Relaxed structures from a DFT study of S substituting for Cu at the metastable form of the coincidence interface of Al-terminated θ-CuAl2(001) with Ta-terminated WC-type TaN(0001)

They can include metastable forms and reference structures, such as a clean host or a free molecule. Learned potentials proposed many of the starting structures, and made any amorphous part.

A periodic cell (Al62Cu30N45STa60), relaxed in r2SCAN with the first 48 atoms held:
198
Lattice="6.0007 6.0007 0 -12.0015 6.0007 0 -0.606 -0.1212 23.9864" pbc="T T T"
Cu -1.66 2.664 0.039
Cu 0.031 4.351 0.043
Al -8.391 5.079 0.221
Al -3.814 6.517 0.208
Al -0.982 6.486 0.233
Al 1.763 6.913 0.218
Al -7.09 9.76 0.18
Al -3.794 3.675 0.252
Al -6.525 7.131 0.318
Al -4.448 9.22 0.32
Al 0.665 2.027 0.424
Al 2.387 4.179 0.419
Al 4.504 6.298 0.414
Al -0.2 8.895 1.339
N -9.244 5.205 20.308
N -4.458 6.418 20.344
N -7.236 7.208 20.335
N -5.248 9.198 20.336
N -0.849 2.811 20.407
N -3.647 3.6 20.357
N -6.449 4.395 20.377
N 1.171 4.793 20.398
N -1.64 5.608 20.356
N -12.043 5.995 20.354
N 3.167 6.791 20.399
N 0.359 7.603 20.383
N -10.034 8.004 20.353
N -2.434 8.411 20.378
N -8.046 10.007 20.364
Ta -4.007 1.992 21.831
Ta -2.058 4.021 21.84
Ta -4.83 4.807 21.794
Ta -7.667 5.622 21.779
Ta -0.032 5.969 21.827
Ta -10.415 6.375 21.762
Ta -2.847 6.792 21.793
Ta -8.406 8.381 21.798
Ta -3.663 9.628 21.781
Ta -6.42 10.367 21.802
Ta -1.217 1.165 21.878
Ta 0.796 3.179 21.876
Ta 2.786 5.175 21.927
Ta -5.641 7.603 21.858
Ta -0.816 8.777 21.917
Cu -6.507 4.689 23.848
Cu -2.725 8.471 23.845
Cu -11.469 5.581 23.948
Cu -9.609 7.434 23.943
Cu -8.263 8.49 1.915
Cu -5.789 10.928 1.929
Cu -2.846 2.046 1.96
Cu -5.33 5.354 2.034
Cu 0.618 5.557 1.959
Cu -2.643 8.073 2.039
Al -1.364 4.041 2.489
Al -9.701 6.367 2.518
Al -0.579 1.212 2.985
Al 1.423 3.253 2.959
Al -7.738 4.439 3.182
Al -6.528 7.284 3.23
Al -4.598 9.186 3.245
Al -3.286 6.022 3.314
Al -7.677 10.349 3.295
Al -4.574 3.265 3.351
Al 2.477 6.211 3.359
Al -0.536 7.314 3.372
Cu -8.639 8.184 4.23
Cu -2.521 2.331 4.32
Cu 0.368 5.252 4.305
Cu -5.563 11.263 4.296
Cu -5.575 5.314 4.373
Cu -2.577 8.279 4.384
Al 2.337 4.224 5.407
Al -10.63 7.242 5.383
Al -0.468 3.225 5.457
Al -6.57 3.319 5.528
Al -7.679 6.199 5.547
Al 4.371 6.258 5.462
Al -4.608 7.373 5.549
Al -6.564 9.194 5.504
Al -3.561 10.316 5.532
Al -3.514 4.368 5.618
Al -1.668 6.258 5.636
Al 1.388 7.403 5.595
Cu -2.468 2.311 6.71
Cu 0.391 5.318 6.708
Cu -5.588 5.381 6.742
Cu -8.66 8.229 6.653
Cu -2.527 8.319 6.82
Cu -5.709 11.281 6.767
Al 3.903 4.483 7.507
Al -0.447 7.513 7.811
Al -1.663 4.432 7.907
Al -6.589 7.476 7.929
Al -4.454 9.266 7.922
Al -4.474 3.411 7.983
Al -7.232 4.071 8.103
Al -3.554 6.495 8.09
Al 2.225 6.499 8.12
Al -10.229 6.98 8.071
Al 1.38 3.653 8.255
Al -0.857 0.75 8.515
S -9.166 5.084 8.773
Cu -6.358 10.194 9.033
Cu -2.508 2.416 9.052
Cu -5.506 5.467 9.089
Cu 0.096 5.628 9.137
Cu -8.502 8.549 9.121
Al -7.122 7.077 10.724
Al -0.846 2.777 10.828
Al -3.696 3.588 10.818
Al -1.659 5.564 10.826
Al 0.38 7.51 10.796
Al -10.216 7.9 10.82
Al -6.527 4.34 10.889
Al 1.321 4.664 10.883
Cu -12.016 5.963 10.905
Al -4.376 6.493 10.865
Al 3.215 6.804 10.868
Al -2.429 8.388 10.861
Al -5.193 9.18 10.881
Al -7.949 10.158 10.866
Al -9.322 5.233 10.995
Ta -4.03 1.969 13.11
Ta 0.77 3.182 13.12
Ta -2.028 3.975 13.104
Ta -4.824 4.779 13.122
Ta 2.775 5.187 13.125
Ta -7.628 5.586 13.108
Ta -0.023 5.97 13.139
Ta -10.434 6.39 13.14
Ta -2.817 6.776 13.126
Ta -5.633 7.586 13.1
Ta -8.43 8.385 13.094
Ta -0.816 8.766 13.124
Ta -3.616 9.577 13.14
Ta -1.223 1.175 13.152
Ta -6.414 10.384 13.155
N -0.841 2.795 14.592
N -3.64 3.587 14.583
N -6.435 4.39 14.58
N 1.168 4.788 14.6
N -9.239 5.193 14.591
N -1.633 5.591 14.588
N -12.039 5.994 14.599
N -4.436 6.394 14.582
N 3.162 6.792 14.596
N -7.241 7.202 14.572
N 0.361 7.584 14.591
N -10.038 8.003 14.584
N -2.428 8.386 14.588
N -5.231 9.193 14.588
N -8.038 9.992 14.583
Ta -1.236 1.193 16.035
Ta -4.035 1.988 16.029
Ta 0.765 3.192 16.034
Ta -2.034 3.99 16.026
Ta -4.832 4.788 16.019
Ta 2.766 5.191 16.037
Ta -7.632 5.591 16.013
Ta -0.032 5.988 16.033
Ta -10.435 6.394 16.023
Ta -2.832 6.788 16.024
Ta -5.633 7.591 16.014
Ta -8.434 8.393 16.014
Ta -0.831 8.789 16.027
Ta -3.63 9.59 16.022
Ta -6.435 10.392 16.026
N -0.839 2.797 17.49
N -3.638 3.593 17.478
N -6.437 4.392 17.472
N 1.164 4.795 17.492
N -9.236 5.196 17.461
N -1.636 5.594 17.48
N -12.044 6 17.476
N -4.439 6.396 17.469
N 3.162 6.796 17.492
N -7.237 7.198 17.461
N 0.363 7.596 17.486
N -10.04 8.003 17.472
N -2.432 8.395 17.475
N -5.238 9.195 17.466
N -8.043 10 17.476
Ta -1.238 1.198 18.949
Ta -4.037 1.993 18.94
Ta 0.762 3.197 18.948
Ta -2.036 3.995 18.935
Ta -4.838 4.794 18.921
Ta -7.634 5.594 18.906
Ta -0.033 5.996 18.94
Ta -10.439 6.399 18.907
Ta -2.835 6.797 18.922
Ta -5.637 7.596 18.914
Ta -8.437 8.399 18.915
Ta -0.834 8.795 18.944
Ta -3.633 9.595 18.909
Ta -6.439 10.398 18.919
Ta 2.764 5.197 18.951

A periodic cell (Al62Cu30N45STa60), relaxed in r2SCAN with the first 48 atoms held:
198
Lattice="6.0007 6.0007 0 -12.0015 6.0007 0 -0.606 -0.1212 23.9864" pbc="T T T"
Cu -1.66 2.664 0.039
Cu 0.031 4.351 0.043
Al -8.391 5.079 0.221
Al -3.814 6.517 0.208
Al -0.982 6.486 0.233
Al 1.763 6.913 0.218
Al -7.09 9.76 0.18
Al -3.794 3.675 0.252
Al -6.525 7.131 0.318
Al -4.448 9.22 0.32
Al 0.665 2.027 0.424
Al 2.387 4.179 0.419
Al 4.504 6.298 0.414
Al -0.2 8.895 1.339
N -9.244 5.205 20.308
N -4.458 6.418 20.344
N -7.236 7.208 20.335
N -5.248 9.198 20.336
N -0.849 2.811 20.407
N -3.647 3.6 20.357
N -6.449 4.395 20.377
N 1.171 4.793 20.398
N -1.64 5.608 20.356
N -12.043 5.995 20.354
N 3.167 6.791 20.399
N 0.359 7.603 20.383
N -10.034 8.004 20.353
N -2.434 8.411 20.378
N -8.046 10.007 20.364
Ta -4.007 1.992 21.831
Ta -2.058 4.021 21.84
Ta -4.83 4.807 21.794
Ta -7.667 5.622 21.779
Ta -0.032 5.969 21.827
Ta -10.415 6.375 21.762
Ta -2.847 6.792 21.793
Ta -8.406 8.381 21.798
Ta -3.663 9.628 21.781
Ta -6.42 10.367 21.802
Ta -1.217 1.165 21.878
Ta 0.796 3.179 21.876
Ta 2.786 5.175 21.927
Ta -5.641 7.603 21.858
Ta -0.816 8.777 21.917
Cu -6.507 4.689 23.848
Cu -2.725 8.471 23.845
Cu -11.469 5.581 23.948
Cu -9.609 7.434 23.943
Cu -2.814 1.999 1.945
Cu -5.768 10.857 1.908
Cu -5.262 5.309 2.045
Cu 0.674 5.511 1.967
Cu -8.2 8.438 1.958
Cu -2.564 8.011 2.051
Al -1.283 3.971 2.457
Al -9.65 6.316 2.522
Al -0.512 1.162 2.973
Al 1.527 3.204 3.01
Al -7.653 4.413 3.205
Al -4.481 9.172 3.223
Al -4.505 3.213 3.345
Al -3.194 5.979 3.328
Al -6.412 7.239 3.255
Al -7.604 10.304 3.348
Al 2.55 6.155 3.352
Al -0.459 7.268 3.372
Cu -5.426 11.248 4.227
Cu -2.423 2.271 4.277
Cu 0.466 5.185 4.319
Cu -8.503 8.13 4.319
Cu -5.455 5.247 4.404
Cu -2.478 8.258 4.428
Al -0.371 3.156 5.413
Al -10.516 7.207 5.387
Al -6.449 3.22 5.531
Al 2.498 4.205 5.539
Al 4.491 6.148 5.504
Al -6.441 9.159 5.493
Al -3.443 10.283 5.55
Al -3.327 4.301 5.609
Al -7.515 6.12 5.638
Al -4.482 7.289 5.551
Al 1.484 7.303 5.595
Al -1.542 6.241 5.677
Cu -2.381 2.202 6.642
Cu 0.518 5.23 6.723
Cu -8.538 8.141 6.726
Cu -5.504 11.255 6.678
Cu -5.359 5.267 6.764
Cu -2.492 8.295 6.943
Al -0.097 1.473 7.686
Al -4.833 9.042 7.657
Al -7.653 10.28 7.71
Al -0.327 7.486 7.774
Al -4.251 3.187 7.935
Al -9.447 5.937 7.919
Al -7.135 4.184 7.988
Al -1.431 4.155 7.952
Al -3.313 6.237 8.041
Al 2.468 6.232 8.035
Al -6.516 7.081 8.112
Al 1.632 3.557 8.275
Cu -2.2 2.048 8.986
Cu 0.142 5.608 9.089
Cu -8.579 8.057 9.094
Cu -3.112 9.688 9.139
Cu -5.145 5.05 9.16
S -6.505 10.574 9.783
Al -3.635 3.508 10.719
Al -5.024 9.039 10.693
Al -0.876 2.841 10.828
Al -6.717 4.34 10.806
Al -9.341 5.402 10.828
Al -1.642 5.545 10.814
Al -7.146 7.109 10.825
Al 0.375 7.519 10.8
Al -10.227 7.966 10.845
Al 3.66 3.885 10.873
Al -4.367 6.419 10.858
Al 3.166 6.751 10.875
Al -2.334 8.229 10.869
Cu -0.102 0.4 10.955
Al 1.164 4.745 10.953
Ta -4.06 1.99 13.099
Ta 0.746 3.192 13.138
Ta -2.058 3.99 13.094
Ta -4.849 4.781 13.104
Ta 2.756 5.199 13.135
Ta -7.641 5.591 13.096
Ta -10.452 6.399 13.13
Ta -2.839 6.781 13.127
Ta -5.638 7.604 13.078
Ta -8.441 8.38 13.131
Ta -0.837 8.784 13.11
Ta -3.641 9.609 13.104
Ta -6.444 10.412 13.097
Ta -1.259 1.203 13.167
Ta -0.048 5.987 13.17
N -0.859 2.812 14.602
N -3.661 3.6 14.576
N -6.452 4.399 14.572
N 1.149 4.797 14.609
N -9.252 5.205 14.574
N -1.655 5.599 14.596
N -12.062 5.998 14.585
N -4.454 6.4 14.569
N 3.138 6.803 14.603
N -7.243 7.204 14.569
N 0.347 7.599 14.596
N -10.057 8.009 14.595
N -2.448 8.4 14.574
N -5.253 9.217 14.558
N -8.044 10.005 14.578
Ta -1.251 1.2 16.038
Ta -4.049 1.998 16.03
Ta 0.752 3.199 16.041
Ta -2.05 3.998 16.028
Ta -4.846 4.797 16.012
Ta 2.754 5.199 16.039
Ta -7.643 5.599 16.007
Ta -0.046 5.997 16.039
Ta -10.447 6.4 16.018
Ta -2.846 6.798 16.02
Ta -5.644 7.6 16.003
Ta -8.444 8.401 16.017
Ta -0.845 8.798 16.022
Ta -3.644 9.599 16.004
Ta -6.446 10.4 16.013
N -0.849 2.803 17.492
N -3.648 3.599 17.478
N -6.446 4.398 17.467
N 1.155 4.801 17.495
N -9.245 5.201 17.454
N -1.647 5.6 17.481
N -12.052 6.003 17.471
N -4.449 6.402 17.463
N 3.153 6.801 17.493
N -7.243 7.202 17.456
N 0.354 7.603 17.486
N -10.048 8.007 17.472
N -2.442 8.402 17.469
N -5.246 9.201 17.456
N -8.049 10.005 17.473
Ta -1.242 1.2 18.95
Ta -4.042 1.996 18.94
Ta 0.758 3.199 18.949
Ta -2.042 3.998 18.935
Ta -4.843 4.798 18.919
Ta -7.639 5.597 18.903
Ta -0.038 6 18.941
Ta -10.443 6.401 18.904
Ta -2.84 6.801 18.92
Ta -5.641 7.6 18.91
Ta -8.441 8.401 18.915
Ta -0.84 8.799 18.942
Ta -3.639 9.598 18.904
Ta -6.443 10.4 18.915
Ta 2.76 5.199 18.952

A periodic cell (Al62Cu30N45STa60), relaxed in r2SCAN with the first 48 atoms held:
198
Lattice="6.0007 6.0007 0 -12.0015 6.0007 0 -0.606 -0.1212 23.9864" pbc="T T T"
Cu -1.66 2.664 0.039
Cu 0.031 4.351 0.043
Al -8.391 5.079 0.221
Al -3.814 6.517 0.208
Al -0.982 6.486 0.233
Al 1.763 6.913 0.218
Al -7.09 9.76 0.18
Al -3.794 3.675 0.252
Al -6.525 7.131 0.318
Al -4.448 9.22 0.32
Al 0.665 2.027 0.424
Al 2.387 4.179 0.419
Al 4.504 6.298 0.414
Al -0.2 8.895 1.339
N -9.244 5.205 20.308
N -4.458 6.418 20.344
N -7.236 7.208 20.335
N -5.248 9.198 20.336
N -0.849 2.811 20.407
N -3.647 3.6 20.357
N -6.449 4.395 20.377
N 1.171 4.793 20.398
N -1.64 5.608 20.356
N -12.043 5.995 20.354
N 3.167 6.791 20.399
N 0.359 7.603 20.383
N -10.034 8.004 20.353
N -2.434 8.411 20.378
N -8.046 10.007 20.364
Ta -4.007 1.992 21.831
Ta -2.058 4.021 21.84
Ta -4.83 4.807 21.794
Ta -7.667 5.622 21.779
Ta -0.032 5.969 21.827
Ta -10.415 6.375 21.762
Ta -2.847 6.792 21.793
Ta -8.406 8.381 21.798
Ta -3.663 9.628 21.781
Ta -6.42 10.367 21.802
Ta -1.217 1.165 21.878
Ta 0.796 3.179 21.876
Ta 2.786 5.175 21.927
Ta -5.641 7.603 21.858
Ta -0.816 8.777 21.917
Cu -6.507 4.689 23.848
Cu -2.725 8.471 23.845
Cu -11.469 5.581 23.948
Cu -9.609 7.434 23.943
Cu -8.291 8.468 1.937
Cu -5.83 10.923 1.915
Cu -2.852 2.021 1.968
Cu -5.3 5.348 2.035
Cu 0.601 5.567 1.964
Cu -2.644 8.045 2.061
Al -1.348 3.991 2.443
Al -9.723 6.329 2.526
Al -0.607 1.202 3.004
Al 1.406 3.25 2.996
Al -7.762 4.369 3.166
Al -6.552 7.252 3.23
Al -4.615 9.177 3.208
Al 4.272 4.338 3.296
Al -4.572 3.225 3.365
Al -3.257 5.965 3.351
Al 2.437 6.194 3.389
Al -0.56 7.324 3.409
Cu -5.573 11.255 4.248
Cu 0.318 5.205 4.297
Cu -8.703 8.128 4.26
Cu -2.546 2.265 4.353
Cu -5.615 5.246 4.357
Cu -2.628 8.25 4.454
Al -10.738 7.258 5.449
Al -0.532 3.213 5.506
Al 2.349 4.203 5.527
Al -7.739 6.117 5.486
Al 4.326 6.161 5.517
Al -4.675 7.289 5.517
Al -6.682 9.133 5.454
Al -3.618 10.249 5.534
Al -6.605 3.224 5.566
Al -3.492 4.297 5.64
Al 1.347 7.33 5.627
Al -1.706 6.255 5.706
Cu -2.525 2.199 6.724
Cu -5.563 5.236 6.704
Cu 0.358 5.297 6.704
Cu -8.79 8.148 6.731
Cu -5.695 11.241 6.657
Cu -2.693 8.311 6.981
Al -5.114 8.947 7.633
Al -9.553 5.915 7.741
Al -7.803 10.256 7.72
Al -6.896 7.086 7.854
Al -0.491 7.467 7.857
Al -4.525 3.352 8.027
Al 1.303 3.397 8.024
Al -1.602 4.252 7.995
Al -3.511 6.225 7.993
Al -7.309 4.157 8.088
Al 2.378 6.173 8.115
Al -0.378 1.227 8.195
Cu -2.562 2.242 9.029
Cu -5.711 10.865 9.05
Cu -5.529 5.473 9.093
Cu 0.149 5.54 9.103
Cu -3.407 9.717 9.077
S -8.407 8.326 10.017
Al -0.94 2.847 10.788
Al -3.669 3.58 10.807
Al -1.603 5.56 10.82
Al -4.253 6.427 10.836
Al -6.864 6.835 10.799
Al 0.39 7.495 10.762
Al -5.173 9.191 10.845
Al -7.774 10.401 10.771
Al 1.55 1.872 10.861
Al -6.52 4.24 10.853
Al 1.331 4.665 10.891
Al -9.367 5.29 10.895
Al 3.161 6.838 10.895
Al -2.392 8.379 10.869
Cu -0.134 0.202 10.965
Ta -8.414 8.396 13.038
Ta -4.031 1.981 13.117
Ta 0.772 3.199 13.122
Ta -2.026 3.987 13.103
Ta -4.818 4.785 13.114
Ta 2.795 5.19 13.117
Ta -7.619 5.581 13.096
Ta -0.014 5.981 13.142
Ta -2.803 6.782 13.129
Ta -5.6 7.588 13.095
Ta -0.809 8.772 13.119
Ta -6.392 10.392 13.132
Ta -1.222 1.199 13.159
Ta -10.416 6.393 13.152
Ta -3.607 9.591 13.157
N -7.235 7.212 14.547
N -0.837 2.806 14.6
N -3.635 3.595 14.583
N -6.429 4.393 14.578
N 1.18 4.795 14.594
N -9.229 5.2 14.591
N -1.625 5.599 14.591
N -12.035 6.007 14.596
N -4.425 6.398 14.581
N 3.168 6.798 14.598
N 0.367 7.59 14.597
N -10.015 8.013 14.567
N -2.419 8.39 14.592
N -5.223 9.201 14.585
N -8.025 9.988 14.56
Ta -1.23 1.198 16.037
Ta -4.029 1.992 16.031
Ta 0.774 3.198 16.031
Ta -2.029 3.995 16.029
Ta -4.827 4.793 16.018
Ta 2.773 5.195 16.031
Ta -7.625 5.597 16.008
Ta -0.025 5.992 16.034
Ta -10.428 6.401 16.02
Ta -2.826 6.792 16.026
Ta -5.628 7.596 16.008
Ta -8.426 8.398 16.002
Ta -0.825 8.793 16.028
Ta -3.624 9.595 16.021
Ta -6.429 10.397 16.017
N -0.834 2.801 17.489
N -3.634 3.596 17.479
N -6.433 4.396 17.47
N 1.169 4.798 17.49
N -9.231 5.201 17.458
N -1.632 5.598 17.481
N -12.039 6.002 17.472
N -4.435 6.399 17.467
N 3.166 6.799 17.491
N -7.233 7.202 17.455
N 0.368 7.599 17.486
N -10.034 8.007 17.467
N -2.428 8.399 17.475
N -5.235 9.199 17.462
N -8.037 10.002 17.469
Ta -1.235 1.2 18.949
Ta -4.035 1.994 18.94
Ta 0.765 3.199 18.947
Ta -2.034 3.997 18.935
Ta -4.836 4.796 18.921
Ta 2.767 5.198 18.95
Ta -7.632 5.596 18.904
Ta -0.031 5.998 18.941
Ta -10.437 6.401 18.905
Ta -2.833 6.799 18.922
Ta -5.635 7.598 18.912
Ta -8.434 8.4 18.912
Ta -0.832 8.797 18.944
Ta -3.632 9.597 18.908
Ta -6.437 10.399 18.916

A periodic cell (Al62Cu30N45STa60), relaxed in r2SCAN with the first 48 atoms held:
198
Lattice="6.0007 6.0007 0 -12.0015 6.0007 0 -0.606 -0.1212 23.9864" pbc="T T T"
Cu -1.66 2.664 0.039
Cu 0.031 4.351 0.043
Al -8.391 5.079 0.221
Al -3.814 6.517 0.208
Al -0.982 6.486 0.233
Al 1.763 6.913 0.218
Al -7.09 9.76 0.18
Al -3.794 3.675 0.252
Al -6.525 7.131 0.318
Al -4.448 9.22 0.32
Al 0.665 2.027 0.424
Al 2.387 4.179 0.419
Al 4.504 6.298 0.414
Al -0.2 8.895 1.339
N -9.244 5.205 20.308
N -4.458 6.418 20.344
N -7.236 7.208 20.335
N -5.248 9.198 20.336
N -0.849 2.811 20.407
N -3.647 3.6 20.357
N -6.449 4.395 20.377
N 1.171 4.793 20.398
N -1.64 5.608 20.356
N -12.043 5.995 20.354
N 3.167 6.791 20.399
N 0.359 7.603 20.383
N -10.034 8.004 20.353
N -2.434 8.411 20.378
N -8.046 10.007 20.364
Ta -4.007 1.992 21.831
Ta -2.058 4.021 21.84
Ta -4.83 4.807 21.794
Ta -7.667 5.622 21.779
Ta -0.032 5.969 21.827
Ta -10.415 6.375 21.762
Ta -2.847 6.792 21.793
Ta -8.406 8.381 21.798
Ta -3.663 9.628 21.781
Ta -6.42 10.367 21.802
Ta -1.217 1.165 21.878
Ta 0.796 3.179 21.876
Ta 2.786 5.175 21.927
Ta -5.641 7.603 21.858
Ta -0.816 8.777 21.917
Cu -6.507 4.689 23.848
Cu -2.725 8.471 23.845
Cu -11.469 5.581 23.948
Cu -9.609 7.434 23.943
Cu -2.835 2.02 1.948
Cu -5.784 10.903 1.919
Cu -5.308 5.343 2.039
Cu 0.644 5.521 1.968
Cu -2.609 8.052 2.048
Cu -8.243 8.459 1.951
Al -1.317 3.99 2.445
Al -9.669 6.347 2.553
Al -0.555 1.206 2.993
Al 1.486 3.241 3.014
Al -7.685 4.408 3.202
Al -6.494 7.246 3.245
Al -4.538 9.187 3.225
Al -4.544 3.232 3.34
Al -3.241 5.989 3.302
Al -7.654 10.341 3.319
Al 2.509 6.171 3.355
Al -0.511 7.275 3.361
Cu -5.463 11.274 4.248
Cu -2.486 2.302 4.296
Cu 0.387 5.169 4.322
Cu -8.586 8.172 4.309
Cu -5.536 5.252 4.384
Cu -2.533 8.266 4.42
Al -6.523 9.169 5.433
Al -0.488 3.134 5.539
Al 4.487 6.243 5.47
Al -10.591 7.259 5.455
Al -4.555 7.283 5.486
Al 1.375 7.284 5.531
Al -6.51 3.224 5.554
Al -3.4 4.307 5.606
Al 2.452 4.271 5.563
Al -7.593 6.166 5.617
Al -3.478 10.311 5.557
Al -1.625 6.252 5.652
Cu -2.551 2.205 6.721
Cu 0.375 5.178 6.74
Cu -5.428 5.278 6.742
Cu -8.641 8.238 6.731
Cu -5.551 11.246 6.676
Cu -2.609 8.328 6.916
Al -4.903 8.96 7.612
Al -0.338 1.295 7.894
Al -4.439 3.232 7.924
Al -9.415 6.148 7.942
Al -0.626 7.452 7.924
Al -7.426 10.037 7.908
Al -7.225 4.255 7.984
Al -3.358 6.219 7.993
Al 1.869 6.589 8.009
Al -6.639 7.079 8.093
Al 1.354 3.35 8.241
Al -1.542 3.907 8.161
S 3.858 6.093 8.894
Cu -5.287 10.982 9.047
Cu 0.023 5.481 9.139
Cu -3.191 9.677 9.106
Cu -5.196 5.132 9.154
Cu -8.558 8.275 9.168
Al -3.712 3.589 10.732
Al -0.835 2.821 10.789
Al -6.696 4.354 10.816
Al -1.696 5.544 10.838
Al -4.411 6.525 10.847
Al -7.176 7.109 10.81
Al 0.388 7.463 10.766
Al -10.244 7.918 10.841
Al -5.181 9.24 10.805
Al -7.92 10.061 10.798
Al 1.319 4.667 10.915
Al -9.383 5.332 10.864
Al -2.371 8.291 10.88
Cu -12.027 6.098 11.038
Al 3.234 6.811 10.963
Ta -1.231 1.203 13.142
Ta -4.049 1.981 13.102
Ta 0.755 3.191 13.134
Ta -2.046 3.98 13.095
Ta -4.842 4.786 13.102
Ta 2.78 5.187 13.122
Ta -7.64 5.594 13.093
Ta -0.036 5.971 13.147
Ta -2.833 6.778 13.121
Ta -5.638 7.606 13.085
Ta -8.44 8.396 13.118
Ta -0.82 8.777 13.097
Ta -3.619 9.592 13.144
Ta -6.425 10.395 13.122
Ta -10.425 6.399 13.163
N -0.851 2.806 14.599
N -3.655 3.595 14.571
N -6.445 4.395 14.567
N 1.161 4.796 14.598
N -9.241 5.2 14.59
N -1.645 5.591 14.585
N -12.05 6.004 14.592
N -4.448 6.401 14.57
N 3.154 6.801 14.594
N -7.244 7.207 14.567
N 0.361 7.589 14.586
N -10.043 8.011 14.597
N -2.43 8.39 14.578
N -5.237 9.206 14.579
N -8.04 9.999 14.586
Ta -1.243 1.198 16.035
Ta -4.041 1.994 16.025
Ta 0.759 3.2 16.038
Ta -2.043 3.995 16.024
Ta -4.84 4.794 16.01
Ta 2.761 5.197 16.035
Ta -7.636 5.596 16.009
Ta -0.038 5.993 16.031
Ta -10.44 6.4 16.026
Ta -2.838 6.793 16.019
Ta -5.638 7.597 16.007
Ta -8.438 8.4 16.018
Ta -0.836 8.793 16.019
Ta -3.634 9.595 16.015
Ta -6.439 10.399 16.02
N -0.844 2.801 17.49
N -3.643 3.597 17.475
N -6.441 4.395 17.466
N 1.16 4.8 17.493
N -9.239 5.199 17.459
N -1.641 5.598 17.478
N -12.048 6.004 17.475
N -4.443 6.399 17.463
N 3.158 6.8 17.491
N -7.239 7.201 17.459
N 0.359 7.6 17.483
N -10.044 8.007 17.474
N -2.435 8.398 17.47
N -5.241 9.199 17.462
N -8.045 10.005 17.475
Ta -1.24 1.2 18.949
Ta -4.04 1.995 18.938
Ta 0.76 3.199 18.949
Ta -2.039 3.998 18.934
Ta -4.84 4.796 18.918
Ta -7.636 5.596 18.904
Ta -0.036 5.999 18.939
Ta -10.441 6.401 18.907
Ta -2.837 6.799 18.919
Ta -5.638 7.598 18.912
Ta -8.438 8.401 18.916
Ta -0.836 8.797 18.941
Ta -3.635 9.596 18.907
Ta -6.44 10.399 18.917
Ta 2.762 5.199 18.951
